Relaxed structures from a DFT study of these cases:
- the sublimation Ga2(NiPr2)2H4(s) → Ga2(NiPr2)2H4(g); molecular crystal, 2 formula units per primitive cell, hypothetical packing copied from the Al analogue
- the sublimation 1/2 Ga2(NiPr2)2H4(s) → GaC6H16N(g); molecular crystal, 2 formula units per primitive cell, hypothetical packing copied from the Al analogue
- gaseous Ga2(NiPr2)2H4 in the saturated vapor over solid Ga2(NiPr2)2H4; molecular crystal, 2 formula units per primitive cell, hypothetical packing copied from the Al analogue
- gaseous GaC6H16N in the saturated vapor over solid Ga2(NiPr2)2H4; molecular crystal, 2 formula units per primitive cell, hypothetical packing copied from the Al analogue
- gaseous GaC6H16N, the monomer of Ga2(NiPr2)2H4; 2 formula units per primitive cell, hypothetical packing copied from the Al analogue

They can include metastable forms, forms that only their symmetry keeps from distorting, and reference structures, such as a clean host or a free molecule. Many lattices were held, and may come from another functional.

The crystal (GaC6H16N), relaxed in rev-vdW-DF2 with the lattice free:
{"group": "C2/c", "cell": {"a": 14.363, "b": 15.41, "c": 8.631, "beta": 122.68}, "sites": [["C", "8f", 0.089, 0.1572, 0.1686], ["C", "8f", 0.12, 0.0456, 0.9892], ["C", "8f", 0.1243, 0.4467, 0.7327], ["C", "8f", 0.1315, 0.1417, 0.0419], ["C", "8f", 0.1505, 0.3378, 0.5432], ["C", "8f", 0.155, 0.3524, 0.7229], ["Ga", "8f", 0.234, 0.3128, 0.1072], ["H", "8f", 0.0005, 0.1436, 0.4091], ["H", "8f", 0.0316, 0.0286, 0.9071], ["H", "8f", 0.0363, 0.4565, 0.6254], ["H", "8f", 0.0644, 0.3468, 0.4265], ["H", "8f", 0.0747, 0.1776, 0.9131], ["H", "8f", 0.0884, 0.3117, 0.7131], ["H", "8f", 0.1008, 0.2249, 0.2163], ["H", "8f", 0.1127, 0.3414, 0.0378], ["H", "8f", 0.1289, 0.1142, 0.2895], ["H", "8f", 0.1352, 0.462, 0.8661], ["H", "8f", 0.1548, 0.0315, 0.9053], ["H", "8f", 0.1599, 0.0027, 0.1102], ["H", "8f", 0.161, 0.1505, 0.714], ["H", "8f", 0.1723, 0.4936, 0.7072], ["H", "8f", 0.1762, 0.2716, 0.5345], ["H", "8f", 0.2022, 0.3845, 0.5257], ["N", "8f", 0.2425, 0.1809, 0.1058]]}

A free molecule (12 C, 2 Ga, 32 H and 2 N atoms), relaxed in rev-vdW-DF2:
48
pbc="F F F"
H 0.014 1.547 3.216
H 1.695 1.262 3.75
H 1.213 2.855 3.141
H 3.296 1.32 0.363
H 3.572 1.132 2.119
H 3.161 2.72 1.448
H 3.264 -1.339 0.539
H 3.098 -2.581 1.797
H 3.547 -0.929 2.254
H -0.018 -1.112 3.391
H 1.149 -2.446 3.49
H 1.67 -0.799 3.886
H -0.014 -1.547 -3.216
H -1.695 -1.262 -3.75
H -1.213 -2.855 -3.141
H -3.296 -1.32 -0.363
H -3.572 -1.132 -2.119
H -3.161 -2.72 -1.448
H -3.264 1.339 -0.539
H -3.098 2.581 -1.797
H -3.547 0.929 -2.254
H 0.018 1.112 -3.391
H -1.149 2.446 -3.49
H -1.67 0.799 -3.886
H 0.935 2.107 0.907
H 0.886 -1.992 1.178
H -0.935 -2.107 -0.907
H -0.886 1.992 -1.178
H -1.647 -1.272 1.508
H -1.613 1.498 1.325
H 1.647 1.272 -1.508
H 1.613 -1.498 -1.325
C 1.069 1.771 3.004
C 2.961 1.64 1.36
C 2.923 -1.518 1.568
C 1.031 -1.387 3.213
C -1.069 -1.771 -3.004
C -2.961 -1.64 -1.36
C -2.923 1.518 -1.568
C -1.031 1.387 -3.213
C 1.461 1.395 1.569
C 1.429 -1.211 1.741
C -1.461 -1.395 -1.569
C -1.429 1.211 -1.741
N 0.955 0.061 1.094
N -0.955 -0.061 -1.094
Ga -1.087 0.075 0.944
Ga 1.087 -0.075 -0.944

A free molecule (12 C, 2 Ga, 32 H and 2 N atoms), relaxed in rev-vdW-DF2:
48
pbc="F F F"
H 2.87 2.909 1.227
H 3.11 1.513 0.145
H 1.671 2.545 -0.035
H -0.078 2.606 1.934
H 1.244 2.842 3.099
H 0.116 1.478 3.294
H 3.255 -2.459 1.978
H 3.592 -0.72 2.052
H 3.205 -1.492 0.488
H 0.057 -1.171 3.466
H 1.44 -2.261 3.71
H 1.67 -0.508 3.858
H -0.126 -1.978 -2.968
H -1.748 -1.663 -3.641
H -1.408 -3.191 -2.813
H -3.477 -1.21 -0.297
H -3.646 -0.915 -2.05
H -3.539 -2.575 -1.434
H -2.308 0.241 -3.634
H -1.908 1.964 -3.576
H -0.599 0.757 -3.582
H -1.519 3.134 -1.544
H 0.073 2.342 -1.617
H -0.881 2.326 -0.102
H 2.379 0.849 2.407
H 0.929 -2.082 1.318
H -1.245 -2.257 -0.683
H -2.685 1.035 -1.339
H -1.435 -1.592 1.51
H -1.932 1.096 1.494
H 1.738 0.686 -1.822
H 1.33 -1.899 -1.03
C 2.355 2.091 0.697
C 0.662 2.081 2.555
C 2.965 -1.482 1.562
C 1.137 -1.288 3.292
C -1.205 -2.108 -2.799
C -3.16 -1.552 -1.295
C -1.612 0.971 -3.204
C -0.941 2.264 -1.197
C 1.611 1.225 1.712
C 1.469 -1.248 1.797
C -1.636 -1.549 -1.433
C -1.629 0.983 -1.67
N 0.956 -0.001 1.109
N -1.021 -0.231 -1.03
Ga -1.102 -0.139 1.023
Ga 1.008 -0.368 -0.938

A free molecule (6 C, 1 Ga, 16 H and 1 N atoms), relaxed in rev-vdW-DF2:
24
pbc="F F F"
H -2.683 2.271 -1.036
H -0.204 3.561 -0.836
H -1.903 0.188 1.926
H -0.728 -1.152 1.964
H -2.402 -1.459 1.457
H -0.542 -1.501 -1.835
H 0.15 -2.115 -0.308
H -1.539 -2.466 -0.716
H 1.527 0.57 -2.17
H 2.944 0.364 -1.105
H 1.772 -0.958 -1.286
H 1.014 0.547 2.141
H 2.622 0.279 1.419
H 1.385 -0.986 1.303
H -2.193 -0.148 -0.536
H 1.379 1.794 0.008
N -0.376 0.759 -0.244
Ga -1.156 2.336 -0.75
C -1.578 -0.729 1.411
C -0.754 -1.696 -0.774
C 1.872 0.134 -1.22
C 1.543 0.103 1.286
C -1.235 -0.426 -0.059
C 1.085 0.729 -0.038

A free molecule (6 C, 1 Ga, 16 H and 1 N atoms), relaxed in rev-vdW-DF2:
24
pbc="F F F"
H 1.635 -1.674 -2.553
H 1.675 1.102 -2.75
H -2.061 -0.899 0.824
H -1.81 -2.647 0.638
H -2.002 -1.615 -0.808
H 1.678 -1.506 1.478
H 0.212 -0.831 2.236
H 0.343 -2.583 1.975
H -0.564 2.173 -1.671
H -1.94 1.228 -1.045
H -1.446 2.74 -0.23
H 1.741 1.338 1.242
H 0.728 2.805 1.12
H 1.653 2.239 -0.294
H 0.367 -2.266 -0.482
H -0.674 0.761 1.049
N 0.326 -0.2 -0.516
Ga 1.292 -0.238 -2.069
C -1.569 -1.664 0.203
C 0.584 -1.6 1.54
C -1.076 1.843 -0.753
C 1.072 1.907 0.581
C -0.048 -1.459 0.148
C -0.117 1.045 0.138
